Relaxed structures from a DFT study of an O vacancy near the interface of Al2O3 on Si(001)

They can include metastable forms and reference structures, such as a clean host or a free molecule. Learned potentials proposed many of the starting structures, and made any amorphous part.

A periodic cell (Al108H8O185Si208), relaxed in HSE06:
509
Lattice="10.8885 10.8885 0 -10.8885 10.8885 0 0.0498 0.3116 31.9149" pbc="T T T"
O 1.423 4.228 0.085
O -6.87 7.091 0.128
O 4.018 7.09 0.128
O 1.424 15.119 0.083
Si 0.219 5.291 0.545
Si -5.794 5.923 0.539
Si 5.094 5.922 0.538
Si -4.889 10.426 0.505
Si 5.998 10.426 0.508
Si 0.22 16.18 0.544
Si -2.52 2.584 0.554
Si -2.519 13.473 0.553
Si -0.198 0.458 0.685
Si 2.541 3.182 0.726
Si -7.866 8.247 0.728
Si 3.022 8.247 0.727
Si -3.161 8.77 0.665
Si 7.727 8.77 0.665
Si -0.197 11.347 0.685
Si 2.541 14.071 0.725
Si 1.367 6.958 1.818
Si 6.787 6.978 1.85
Si -4.02 12.227 1.841
Si 6.869 12.227 1.843
Si 1.368 17.847 1.819
Si -1.341 4.171 1.891
Si -4.101 6.979 1.851
Si -1.4 9.712 1.893
Si 9.488 9.712 1.893
Si -1.34 15.059 1.891
Si 1.414 1.551 1.988
Si 4.096 4.342 1.987
Si -6.59 9.673 2.003
Si 4.298 9.672 2.004
Si 1.414 12.44 1.988
Si 4.097 15.231 1.988
Si -2.7 5.598 3.177
Si 0.027 8.322 3.183
Si -8.053 11.041 3.246
Si 2.836 11.042 3.247
Si -5.376 13.728 3.155
Si 5.512 13.729 3.157
Si -2.7 16.487 3.176
Si 0.026 19.21 3.183
Si -0.009 2.863 3.34
Si 2.699 5.661 3.319
Si -0.008 13.752 3.34
Si 2.699 16.549 3.32
Si -5.358 8.271 3.383
Si 5.53 8.27 3.383
Si -2.688 11.034 3.358
Si 8.2 11.033 3.359
Si -4.041 4.219 4.551
Si -1.339 6.965 4.566
Si -9.475 9.675 4.56
Si 1.413 9.675 4.561
Si -6.737 12.43 4.602
Si 4.151 12.43 4.603
Si -4.041 15.107 4.551
Si -1.34 17.853 4.566
Si -1.333 1.507 4.697
Si 1.374 4.252 4.651
Si -6.792 6.962 4.682
Si 4.096 6.961 4.682
Si -4.014 9.647 4.71
Si 6.874 9.647 4.71
Si -1.333 12.395 4.697
Si 1.374 15.141 4.652
Si 0.068 0.13 5.971
Si -2.704 2.899 5.991
Si 2.766 2.879 5.97
Si -5.402 5.564 5.956
Si 0.015 5.622 5.978
Si 5.487 5.564 5.955
Si -8.146 8.341 5.992
Si -2.648 8.29 6.018
Si 2.742 8.341 5.992
Si 8.24 8.289 6.018
Si 0.068 11.018 5.971
Si -5.404 11.054 5.994
Si 5.484 11.053 5.994
Si -2.704 13.787 5.991
Si 2.766 13.767 5.971
Si 0.014 16.51 5.979
Si 1.412 1.504 7.333
Si 4.128 4.23 7.327
Si -1.333 4.253 7.344
Si -4.045 6.926 7.336
Si 6.843 6.926 7.336
Si 1.392 6.971 7.345
Si -6.778 9.691 7.346
Si -1.284 9.672 7.344
Si 4.11 9.691 7.347
Si 9.604 9.671 7.343
Si 1.411 12.392 7.334
Si -1.334 15.141 7.344
Si 4.128 15.119 7.328
Si 1.392 17.859 7.345
Si -4.045 12.413 7.358
Si 6.844 12.413 7.358
Si 0.034 2.868 8.687
Si -2.682 5.597 8.717
Si 2.776 5.596 8.683
Si -5.405 8.312 8.686
Si 0.053 8.331 8.717
Si 5.483 8.311 8.687
Si -8.135 11.036 8.713
Si -2.654 11.04 8.691
Si 2.754 11.035 8.714
Si 8.235 11.039 8.691
Si -5.416 13.776 8.702
Si 0.033 13.757 8.687
Si 5.474 13.776 8.703
Si -2.684 16.485 8.718
Si 2.775 16.485 8.683
Si 0.053 19.22 8.716
Si 1.405 4.234 10.029
Si -4.018 9.67 10.036
Si 6.869 9.669 10.036
Si -6.768 12.402 10.039
Si 4.12 12.403 10.039
Si 1.404 15.123 10.029
Si -1.315 1.51 10.082
Si -4.041 4.233 10.065
Si -6.753 6.947 10.062
Si 4.136 6.945 10.064
Si -1.322 6.985 10.053
Si -9.493 9.682 10.092
Si 1.396 9.681 10.094
Si -1.316 12.4 10.084
Si -4.045 15.122 10.065
Si -1.323 17.875 10.052
Si -2.709 2.861 11.435
Si 2.746 2.851 11.388
Si -5.354 5.616 11.437
Si 0.048 5.617 11.368
Si -8.123 8.302 11.418
Si -2.675 8.325 11.44
Si 2.764 8.297 11.419
Si 8.212 8.324 11.44
Si -5.363 11.069 11.363
Si 5.524 11.067 11.363
Si 2.746 13.742 11.389
Si -2.712 13.752 11.435
Si -5.357 16.503 11.442
Si 0.047 16.508 11.366
Si 0.031 0.146 11.474
Si 0.031 11.034 11.473
Si -1.344 4.291 12.699
Si -6.7 9.69 12.669
Si 4.185 9.689 12.668
Si -6.728 15.068 12.695
Si 4.164 15.073 12.69
Si -1.35 15.187 12.696
Si 1.406 1.522 12.811
Si 1.384 6.937 12.779
Si -3.985 6.965 12.848
Si -1.364 9.688 12.846
Si 9.522 9.689 12.846
Si -4.056 12.38 12.832
Si 1.405 12.412 12.809
Si 6.832 12.377 12.829
Si 1.383 17.831 12.775
Si -3.986 17.854 12.85
Si 2.816 5.514 14.01
Si -0.051 13.839 14.047
Si 2.827 16.42 14.001
Si -0.05 2.941 14.057
Si -5.357 8.425 14.1
Si 5.525 8.421 14.099
Si -8.02 10.999 14.058
Si 2.861 10.995 14.058
Si -2.61 5.568 14.215
Si -0.007 8.282 14.161
Si -5.433 13.76 14.17
Si 5.456 13.76 14.163
Si -2.608 16.461 14.223
Si -0.007 19.175 14.16
Si -2.734 11.042 14.268
Si 8.149 11.039 14.27
Si -6.728 6.97 15.26
Si 4.158 6.957 15.251
Si 1.434 15.098 15.343
Si 1.436 4.184 15.367
Si -9.437 9.676 15.354
Si 1.449 9.671 15.361
Si -1.389 1.651 15.515
Si 4.101 12.375 15.546
Si -1.384 12.547 15.509
Si -4.042 15.085 15.536
Si 6.845 15.083 15.529
Si -6.779 12.369 15.559
Si -1.288 6.937 15.663
Si -4.111 9.688 15.704
Si 6.763 9.689 15.705
Si -1.293 17.843 15.672
Si 0.471 0.604 16.399
Si 0.476 11.501 16.396
Si 2.157 13.202 16.54
Si -5.182 5.902 16.64
Si 5.7 5.903 16.645
Si 2.668 8.108 16.6
Si -8.725 13.176 16.57
Si 2.684 19.031 16.61
Si 0.518 16.714 16.745
Si 0.498 5.792 16.76
Si -2.902 8.1 17.006
Si 7.969 8.111 17.021
Si -2.917 13.608 17.044
Si 7.96 13.605 17.044
O 1.553 7.005 17.119
Si -5.275 11.323 17.09
Si 5.59 11.327 17.084
O 1.572 17.92 17.134
O -4.029 6.917 17.266
O -4.045 17.812 17.285
O -3.896 12.261 17.511
O 6.963 12.266 17.504
H 0.15 0.302 17.822
H 4.923 5.345 17.767
O -7.299 8.718 17.8
O 3.57 8.656 17.806
H 0.157 11.23 17.825
H 4.935 16.234 17.766
O 2.195 2.372 18.231
O 0.384 5.046 18.216
O 2.185 13.313 18.203
O 0.43 15.963 18.198
O -2.344 8.753 18.366
O 8.514 8.759 18.387
O -2.596 3.318 18.477
O -2.571 14.218 18.475
O -5.673 11.261 18.723
O 5.181 11.265 18.716
Al 1.033 14.562 19.242
Al 1.068 3.645 19.253
O -9.414 10.048 19.285
O 1.594 10.145 19.256
Al -9.276 11.754 19.282
Al 1.662 11.852 19.256
Al -3.835 11.752 19.412
Al 7.016 11.773 19.406
Al 3.69 8.234 19.461
Al -7.15 8.258 19.454
O 2.456 4.719 19.627
O -5.455 7.597 19.611
O -2.072 11.455 19.627
O 8.769 11.484 19.616
O 2.468 15.579 19.635
O 0.341 2.055 19.667
O 5.377 7.575 19.652
O 0.348 12.977 19.672
Al 0.93 6.099 19.799
O -5.507 15.579 19.833
O 5.363 15.599 19.83
Al 1.147 16.96 19.762
O -2.994 5.57 19.874
Al -2.218 9.58 19.926
Al 8.635 9.623 19.934
O -2.981 16.485 19.865
O 2.089 7.538 19.998
O 2.238 18.38 19.996
Al -3.244 3.753 20.15
Al -4.637 6.132 20.059
Al -3.231 14.647 20.144
Al -4.646 17.015 20.07
O -0.209 18.11 20.095
O -3.958 10.141 20.301
O 6.885 10.148 20.296
O -4.281 13.171 20.306
O 6.562 13.182 20.308
Al 1.015 8.983 20.394
Al -6.44 11.096 20.398
Al 4.43 11.103 20.402
Al 0.849 19.684 20.355
O -7.984 11.939 20.497
O 2.919 12.007 20.501
Al -1.05 1.589 20.622
Al 3.868 4.433 20.581
O 0.242 4.619 20.596
Al -1.689 6.577 20.64
Al -1.04 12.489 20.619
Al 3.878 15.33 20.606
O 0.228 15.595 20.562
O -6.591 9.402 20.683
O 4.243 9.403 20.677
Al -1.767 17.5 20.703
O -0.649 9.516 20.766
O -0.733 20.512 20.816
Al -4.854 8.704 20.96
Al 5.996 8.716 20.966
O -2.783 8.087 21.065
O -2.816 18.981 21.08
O -1.836 3.096 21.172
O -1.808 14.005 21.164
O -6.756 13.92 21.63
O 4.132 13.948 21.673
O -4.771 6.611 21.8
O 6.122 6.588 21.812
O -5.643 11.615 21.901
O 5.222 11.614 21.913
O -0.255 0.922 22.032
O 3.411 5.499 22.027
O -0.259 11.776 22.01
O 3.4 16.403 22.032
O 1.42 9.289 22.149
Al -8.069 12.78 22.058
Al 2.812 12.819 22.071
Al -5.032 13.383 22.052
Al 5.848 13.385 22.065
O -3.948 14.927 22.054
O 6.924 14.928 22.06
O 1.375 20.091 22.116
Al -0.469 4.428 22.174
O -1.822 5.667 22.238
Al -0.44 15.309 22.151
O -1.804 16.564 22.235
O 1.54 3.096 22.401
O 1.515 14.022 22.366
Al -0.267 10.012 22.529
Al -0.244 20.92 22.518
O -4.657 9.128 22.726
O 6.196 9.134 22.726
Al 4.667 6.451 22.776
Al 4.667 17.356 22.767
Al -2.665 8.409 22.863
Al 8.214 8.43 22.879
Al -4.209 10.916 22.884
Al 6.658 10.923 22.903
O -3.514 12.543 22.908
O 7.356 12.544 22.908
Al -2.569 3.102 22.969
Al 2.179 4.631 22.983
Al -2.558 13.995 22.969
Al 2.175 15.535 22.993
Al -3.645 5.563 23.086
O 0.72 5.586 23.065
Al -3.652 16.452 23.099
O 0.716 16.485 23.064
O -0.869 8.296 23.182
O -2.508 10.194 23.21
O 8.335 10.2 23.249
O -0.889 19.186 23.186
O -6.895 7.971 23.256
O 3.988 7.953 23.271
O -8.703 11.752 23.326
O 2.175 11.799 23.338
O -0.821 3.145 23.447
Al -8.454 8.768 23.408
Al 2.446 8.769 23.436
O -0.814 14.021 23.436
Al 0.436 1.791 23.507
Al 0.422 12.658 23.514
Al 0.026 6.977 23.951
O -3.218 7.138 23.956
O -5.587 13.612 23.963
O 5.301 13.612 23.98
O -5.386 16.444 24.005
O 5.495 16.452 23.994
Al 0.023 17.878 23.952
O -3.23 18.033 23.957
O -0.16 10.84 24.236
O -0.156 21.712 24.238
O -2.926 4.336 24.31
Al -5.896 9.172 24.271
Al 4.991 9.172 24.279
O -2.912 15.23 24.306
O 2.997 4.14 24.446
O 2.992 15.018 24.445
O -5.142 10.819 24.48
O 5.737 10.82 24.497
O 1.473 7.836 24.577
O 1.477 18.724 24.572
O -7.677 9.745 24.73
O 3.217 9.761 24.725
Al -6.128 15.079 24.711
Al 4.761 15.086 24.709
Al -1.771 10.482 24.823
Al 9.124 10.472 24.832
Al -8.722 11.326 25.084
Al 2.168 11.336 25.093
Al -5.79 12.303 25.081
Al 5.096 12.306 25.097
O 1.065 2.043 25.289
O 1.056 12.931 25.306
O -0.618 6.144 25.361
O -0.616 17.039 25.364
Al -2.009 5.056 25.588
Al -3.483 7.674 25.639
Al 7.405 7.674 25.645
O -5.17 8.286 25.641
O 5.717 8.286 25.648
Al -2.003 15.95 25.593
O -2.338 9.046 25.683
O 8.56 9.035 25.698
O -7.42 12.453 25.68
O 3.466 12.456 25.696
Al 2.343 3.137 25.85
Al 2.338 14.029 25.857
Al 2.006 8.43 26.207
O -2.349 11.483 26.179
O 8.542 11.472 26.191
Al 2.018 19.328 26.193
O -3.151 6.098 26.439
O -9.437 10.222 26.436
O 1.449 10.216 26.435
O -3.153 16.985 26.441
O -6.378 15.222 26.487
O 4.51 15.226 26.486
O 1.861 4.883 26.605
O -5.004 12.894 26.565
O 5.886 12.892 26.577
O 1.862 15.775 26.602
O -1.012 4.22 26.813
O 3.477 7.43 26.758
O -1.008 15.111 26.813
O 3.484 18.319 26.755
Al 0.283 5.738 26.924
Al 0.288 16.636 26.925
Al 3.419 5.696 27.064
Al 3.418 16.587 27.065
O 0.805 7.514 27.184
Al 7.362 12.248 27.196
Al -3.527 12.253 27.188
O 0.816 18.41 27.181
Al -2.656 9.755 27.346
Al -5.685 8.108 27.416
Al 5.204 8.109 27.422
Al 8.236 9.753 27.354
O -3.626 8.285 27.663
O 7.259 8.284 27.673
Al -10.466 10.861 27.744
Al 0.421 10.861 27.743
Al -6.143 13.747 27.684
Al 4.745 13.75 27.688
O -8.119 13.757 27.717
O 2.77 13.764 27.725
O -0.945 9.725 27.932
O -0.941 20.614 27.942
Al -1.209 2.98 28
Al -1.207 13.869 27.997
Al -3.26 6.586 28.163
O -3.823 10.882 28.224
O 7.065 10.878 28.233
O -2.916 13.535 28.177
O 7.973 13.531 28.182
Al -3.259 17.475 28.165
O -0.261 1.523 28.331
O -5.218 6.54 28.262
O 5.667 6.537 28.259
O -0.264 12.409 28.333
O -6.182 9.42 28.382
O 4.702 9.42 28.386
O -1.446 6.891 28.536
Al -0.246 8.139 28.474
O -1.439 17.777 28.528
Al -0.237 19.026 28.473
O 0.515 5.23 28.686
O 0.52 16.123 28.687
Al 1.916 4.197 28.799
O 3.336 5.268 28.837
O -6.441 12.238 28.788
O 4.446 12.239 28.793
Al 1.918 15.089 28.807
O 3.338 16.162 28.839
O -9.082 10.949 28.939
O 1.806 10.952 28.937
Al -8.17 12.433 28.951
Al 2.718 12.436 28.954
O -5.267 14.663 28.959
O 5.62 14.666 28.962
Al -5.42 10.745 29.131
Al 5.466 10.745 29.135
O -2.915 5.224 29.288
O -2.914 16.116 29.29
Al 5.016 5.396 29.417
Al 5.018 16.288 29.419
Al -3.583 14.527 29.534
Al 7.303 14.526 29.536
Al -1.066 5.412 29.624
Al -1.064 16.302 29.622
O -0.979 3.513 29.684
O -0.979 14.403 29.681
O 1.659 2.714 29.861
O 0.555 8.616 29.869
O 1.656 13.604 29.865
O 0.557 19.498 29.875
Al -0.015 2.087 30.173
Al -0.017 12.977 30.173
Al -9.487 9.955 30.382
Al 1.403 9.957 30.381
O -5.176 10.904 30.85
O 5.709 10.904 30.854
O -10.479 11.344 31.042
O 0.41 11.344 31.042
O -5.372 16.456 31.038
O 5.518 16.457 31.04
O -0.597 6.007 31.179
H -2.686 8.701 31.2
H 8.201 8.703 31.2
O -3.345 14.06 31.159
O 7.541 14.06 31.162
O -0.598 16.895 31.178
O -8.286 9.609 31.518
O 2.602 9.607 31.517
H -7.506 13.744 31.555
H 3.384 13.745 31.555
O -1.098 2 31.892
O -1.098 12.89 31.891
